Relaxed structures from a DFT study of Al(CH3)Cp adsorbed on Al-terminated Al3Ta(110)

They can include metastable forms and reference structures, such as a clean host or a free molecule. Learned potentials proposed many of the starting structures, and made any amorphous part.

A slab (Al67C6H8Ta18), relaxed in rev-vdW-DF2 with the first 48 atoms held:
99
Lattice="10.8783 0 0 -2.7196 12.8247 0 0 0 25" pbc="T T F"
Al 1.36 2.138 6
Al 4.079 2.138 6
Al 6.799 2.138 6
Al 9.518 2.138 6
Al -1.36 6.412 6
Al 1.36 6.412 6
Al 4.079 6.412 6
Al 6.799 6.412 6
Al -1.36 10.687 6
Al 1.36 10.687 6
Al 4.079 10.687 6
Al 6.799 10.687 6
Al 0 0 7.36
Ta 2.72 0 7.36
Al 5.439 0 7.36
Ta 8.159 0 7.36
Ta 0 4.275 7.36
Al 2.72 4.275 7.36
Ta 5.439 4.275 7.36
Al 8.159 4.275 7.36
Al 0 8.55 7.36
Ta 2.72 8.55 7.36
Al 5.439 8.55 7.36
Ta 8.159 8.55 7.36
Al 1.36 2.138 8.72
Al 4.079 2.138 8.72
Al 6.799 2.138 8.72
Al 9.518 2.138 8.72
Al -1.36 6.412 8.72
Al 1.36 6.412 8.72
Al 4.079 6.412 8.72
Al 6.799 6.412 8.72
Al -1.36 10.687 8.72
Al 1.36 10.687 8.72
Al 4.079 10.687 8.72
Al 6.799 10.687 8.72
Ta 0 0 10.079
Al 2.72 0 10.079
Ta 5.439 0 10.079
Al 8.159 0 10.079
Al 0 4.275 10.079
Ta 2.72 4.275 10.079
Al 5.439 4.275 10.079
Ta 8.159 4.275 10.079
Ta 0 8.55 10.079
Al 2.72 8.55 10.079
Ta 5.439 8.55 10.079
Al 8.159 8.55 10.079
Al 1.364 2.137 11.413
Al 4.078 2.134 11.412
Al 6.796 2.138 11.412
Al 9.519 2.138 11.411
Al -1.359 6.409 11.412
Al 1.357 6.411 11.401
Al 4.08 6.409 11.418
Al 6.798 6.415 11.412
Al -1.362 10.678 11.422
Al 1.358 10.688 11.416
Al 4.076 10.691 11.403
Al 6.798 10.687 11.38
Ta 2.716 0.001 12.786
Ta 8.15 0.004 12.778
Ta 0.01 4.28 12.767
Ta 5.44 4.272 12.783
Ta 2.717 8.552 12.784
Ta 8.145 8.525 12.867
Al 0.003 0.025 13.015
Al 5.428 0.011 13.004
Al 2.726 4.263 12.99
Al 8.17 4.275 12.981
Al 0.008 8.534 12.999
Al 5.412 8.558 12.99
Al 1.382 6.387 14.016
Al 4.041 10.706 14.025
Al 6.751 10.768 13.997
Al 1.355 2.149 14.052
Al 4.08 2.141 14.052
Al 6.8 2.14 14.054
Al 9.519 2.142 14.05
Al -1.317 6.378 14.104
Al 4.069 6.403 14.06
Al 6.756 6.36 14.068
Al -1.345 10.714 14.06
Al 1.354 10.688 14.061
Al 7.725 8.73 15.519
H 9.606 4.658 16.125
C 9.097 5.574 16.423
H 6.47 11.028 16.442
H 6.965 4.894 16.598
C 7.7 5.691 16.698
C -1.163 6.799 16.741
H -0.096 7.013 16.712
H 5.539 9.553 16.721
C 6.567 9.951 16.662
C 7.462 6.975 17.209
C 8.709 7.703 17.202
H 6.509 7.341 17.588
H 6.998 9.912 17.68
H 8.919 8.604 17.781

A slab (Al67C6H8Ta18), relaxed in rev-vdW-DF2 with the first 48 atoms held:
99
Lattice="10.8783 0 0 -2.7196 12.8247 0 0 0 25" pbc="T T F"
Al 1.36 2.138 6
Al 4.079 2.138 6
Al 6.799 2.138 6
Al 9.518 2.138 6
Al -1.36 6.412 6
Al 1.36 6.412 6
Al 4.079 6.412 6
Al 6.799 6.412 6
Al -1.36 10.687 6
Al 1.36 10.687 6
Al 4.079 10.687 6
Al 6.799 10.687 6
Al 0 0 7.36
Ta 2.72 0 7.36
Al 5.439 0 7.36
Ta 8.159 0 7.36
Ta 0 4.275 7.36
Al 2.72 4.275 7.36
Ta 5.439 4.275 7.36
Al 8.159 4.275 7.36
Al 0 8.55 7.36
Ta 2.72 8.55 7.36
Al 5.439 8.55 7.36
Ta 8.159 8.55 7.36
Al 1.36 2.138 8.72
Al 4.079 2.138 8.72
Al 6.799 2.138 8.72
Al 9.518 2.138 8.72
Al -1.36 6.412 8.72
Al 1.36 6.412 8.72
Al 4.079 6.412 8.72
Al 6.799 6.412 8.72
Al -1.36 10.687 8.72
Al 1.36 10.687 8.72
Al 4.079 10.687 8.72
Al 6.799 10.687 8.72
Ta 0 0 10.079
Al 2.72 0 10.079
Ta 5.439 0 10.079
Al 8.159 0 10.079
Al 0 4.275 10.079
Ta 2.72 4.275 10.079
Al 5.439 4.275 10.079
Ta 8.159 4.275 10.079
Ta 0 8.55 10.079
Al 2.72 8.55 10.079
Ta 5.439 8.55 10.079
Al 8.159 8.55 10.079
Al 1.359 2.135 11.412
Al 4.077 2.139 11.419
Al 6.799 2.136 11.41
Al 9.518 2.137 11.409
Al -1.359 6.411 11.397
Al 1.359 6.409 11.415
Al 4.079 6.417 11.411
Al 6.796 6.409 11.419
Al -1.358 10.688 11.416
Al 1.362 10.678 11.425
Al 4.079 10.687 11.381
Al 6.803 10.691 11.402
Ta 2.723 0.001 12.789
Ta 8.166 0.003 12.776
Ta -0.014 4.279 12.766
Ta 5.436 4.275 12.783
Ta 8.16 8.552 12.784
Ta 2.732 8.526 12.866
Al 0.009 0.013 13.004
Al 5.435 0.025 13.015
Al 2.706 4.276 12.986
Al 8.149 4.262 12.991
Al -0.008 8.533 12.999
Al 5.465 8.561 12.985
Al 9.523 2.144 14.045
Al 9.49 6.386 14.009
Al 6.835 10.707 14.025
Al 4.127 10.768 13.996
Al 1.356 2.145 14.054
Al 4.075 2.145 14.062
Al 6.799 2.139 14.053
Al 1.311 6.374 14.111
Al 4.119 6.366 14.061
Al 6.806 6.406 14.062
Al -1.356 10.687 14.061
Al 1.346 10.713 14.066
Al 3.161 8.72 15.526
H 1.035 4.777 16.159
C 1.594 5.669 16.441
H 4.471 10.968 16.47
H 3.678 4.866 16.661
C 2.988 5.704 16.75
C 1.044 6.934 16.735
H -0.006 7.218 16.668
H 5.393 9.474 16.677
C 4.369 9.887 16.669
C 3.295 6.977 17.246
C 2.092 7.78 17.204
H 4.261 7.29 17.639
H 3.978 9.824 17.701
H 1.927 8.703 17.763

A slab (Al67C6H8Ta18), relaxed in rev-vdW-DF2 with the first 48 atoms held:
99
Lattice="10.8783 0 0 -2.7196 12.8247 0 0 0 25" pbc="T T F"
Al 1.36 2.138 6
Al 4.079 2.138 6
Al 6.799 2.138 6
Al 9.518 2.138 6
Al -1.36 6.412 6
Al 1.36 6.412 6
Al 4.079 6.412 6
Al 6.799 6.412 6
Al -1.36 10.687 6
Al 1.36 10.687 6
Al 4.079 10.687 6
Al 6.799 10.687 6
Al 0 0 7.36
Ta 2.72 0 7.36
Al 5.439 0 7.36
Ta 8.159 0 7.36
Ta 0 4.275 7.36
Al 2.72 4.275 7.36
Ta 5.439 4.275 7.36
Al 8.159 4.275 7.36
Al 0 8.55 7.36
Ta 2.72 8.55 7.36
Al 5.439 8.55 7.36
Ta 8.159 8.55 7.36
Al 1.36 2.138 8.72
Al 4.079 2.138 8.72
Al 6.799 2.138 8.72
Al 9.518 2.138 8.72
Al -1.36 6.412 8.72
Al 1.36 6.412 8.72
Al 4.079 6.412 8.72
Al 6.799 6.412 8.72
Al -1.36 10.687 8.72
Al 1.36 10.687 8.72
Al 4.079 10.687 8.72
Al 6.799 10.687 8.72
Ta 0 0 10.079
Al 2.72 0 10.079
Ta 5.439 0 10.079
Al 8.159 0 10.079
Al 0 4.275 10.079
Ta 2.72 4.275 10.079
Al 5.439 4.275 10.079
Ta 8.159 4.275 10.079
Ta 0 8.55 10.079
Al 2.72 8.55 10.079
Ta 5.439 8.55 10.079
Al 8.159 8.55 10.079
Al 1.361 2.136 11.398
Al 4.079 2.134 11.414
Al 6.799 2.142 11.411
Al 9.515 2.134 11.419
Al -1.356 6.416 11.402
Al 1.362 6.413 11.416
Al 4.081 6.403 11.424
Al 6.799 6.412 11.381
Al -1.36 10.687 11.409
Al 1.359 10.685 11.412
Al 4.078 10.688 11.419
Al 6.799 10.686 11.41
Ta 2.707 0.003 12.766
Ta 8.156 0 12.783
Ta 0.003 4.277 12.784
Ta 2.723 8.551 12.789
Ta 8.167 8.553 12.776
Ta 5.453 4.25 12.867
Al 5.427 0 12.984
Al 2.712 4.258 13
Al 8.185 4.286 12.987
Al 0.01 8.562 13.004
Al 5.435 8.575 13.015
Al 8.15 12.812 12.991
Al 1.334 2.112 14.012
Al -1.323 6.432 14.025
Al 6.847 6.494 13.995
Al -1.355 10.694 14.045
Al 4.033 2.099 14.109
Al 6.84 2.088 14.062
Al 9.527 2.13 14.061
Al 1.364 6.412 14.061
Al 4.067 6.438 14.066
Al 1.357 10.694 14.053
Al 4.076 10.695 14.062
Al 6.799 10.689 14.053
Al 5.891 4.444 15.525
H 3.803 0.474 16.15
C 4.36 1.365 16.434
H 7.194 6.695 16.467
H 6.451 0.573 16.625
C 5.759 1.407 16.725
C 3.807 2.624 16.743
H 2.754 2.901 16.692
H 8.118 5.204 16.68
C 7.093 5.615 16.669
C 6.063 2.678 17.227
C 4.855 3.474 17.206
H 7.032 2.995 17.61
H 6.699 5.554 17.699
H 4.691 4.389 17.777

A slab (Al67C6H8Ta18), relaxed in rev-vdW-DF2 with the first 48 atoms held:
99
Lattice="10.8783 0 0 -2.7196 12.8247 0 0 0 25" pbc="T T F"
Al 1.36 2.138 6
Al 4.079 2.138 6
Al 6.799 2.138 6
Al 9.518 2.138 6
Al -1.36 6.412 6
Al 1.36 6.412 6
Al 4.079 6.412 6
Al 6.799 6.412 6
Al -1.36 10.687 6
Al 1.36 10.687 6
Al 4.079 10.687 6
Al 6.799 10.687 6
Al 0 0 7.36
Ta 2.72 0 7.36
Al 5.439 0 7.36
Ta 8.159 0 7.36
Ta 0 4.275 7.36
Al 2.72 4.275 7.36
Ta 5.439 4.275 7.36
Al 8.159 4.275 7.36
Al 0 8.55 7.36
Ta 2.72 8.55 7.36
Al 5.439 8.55 7.36
Ta 8.159 8.55 7.36
Al 1.36 2.138 8.72
Al 4.079 2.138 8.72
Al 6.799 2.138 8.72
Al 9.518 2.138 8.72
Al -1.36 6.412 8.72
Al 1.36 6.412 8.72
Al 4.079 6.412 8.72
Al 6.799 6.412 8.72
Al -1.36 10.687 8.72
Al 1.36 10.687 8.72
Al 4.079 10.687 8.72
Al 6.799 10.687 8.72
Ta 0 0 10.079
Al 2.72 0 10.079
Ta 5.439 0 10.079
Al 8.159 0 10.079
Al 0 4.275 10.079
Ta 2.72 4.275 10.079
Al 5.439 4.275 10.079
Ta 8.159 4.275 10.079
Ta 0 8.55 10.079
Al 2.72 8.55 10.079
Ta 5.439 8.55 10.079
Al 8.159 8.55 10.079
Al 1.362 2.128 11.424
Al 4.08 2.137 11.38
Al 6.803 2.141 11.402
Al 9.521 2.139 11.416
Al -1.36 6.41 11.412
Al 1.358 6.413 11.418
Al 4.08 6.411 11.41
Al 6.799 6.412 11.409
Al -1.359 10.684 11.414
Al 1.361 10.691 11.411
Al 4.077 10.684 11.418
Al 6.801 10.686 11.399
Ta 8.162 0.002 12.785
Ta 0.004 4.276 12.789
Ta 5.448 4.278 12.775
Ta 2.718 8.55 12.782
Ta 8.147 8.553 12.766
Ta 0.014 12.799 12.869
Al 5.467 0.01 12.987
Al 2.716 4.301 13.014
Al 8.169 4.287 13.004
Al -0.012 8.549 12.982
Al 5.431 8.537 12.991
Al 8.152 12.808 13.001
Al 4.128 2.22 13.993
Al 6.836 2.157 14.025
Al 6.804 6.419 14.045
Al 6.774 10.661 14.014
Al 9.524 2.137 14.061
Al 1.349 2.162 14.066
Al -1.362 6.419 14.053
Al 1.357 6.42 14.062
Al 4.08 6.414 14.052
Al -1.405 10.648 14.109
Al 1.402 10.636 14.064
Al 4.089 10.679 14.061
Al 3.182 0.164 15.526
H -1.598 8.998 16.141
C -1.046 9.892 16.428
H 4.463 2.416 16.485
H 1.052 9.114 16.606
H 5.416 0.938 16.662
C 4.384 1.331 16.673
C 0.354 9.943 16.71
C -1.607 11.145 16.745
H 8.216 11.412 16.704
C 0.652 11.215 17.217
C -0.562 12.001 17.206
H 1.621 11.537 17.595
H 4.009 1.247 17.71
H 1.989 0.087 17.781
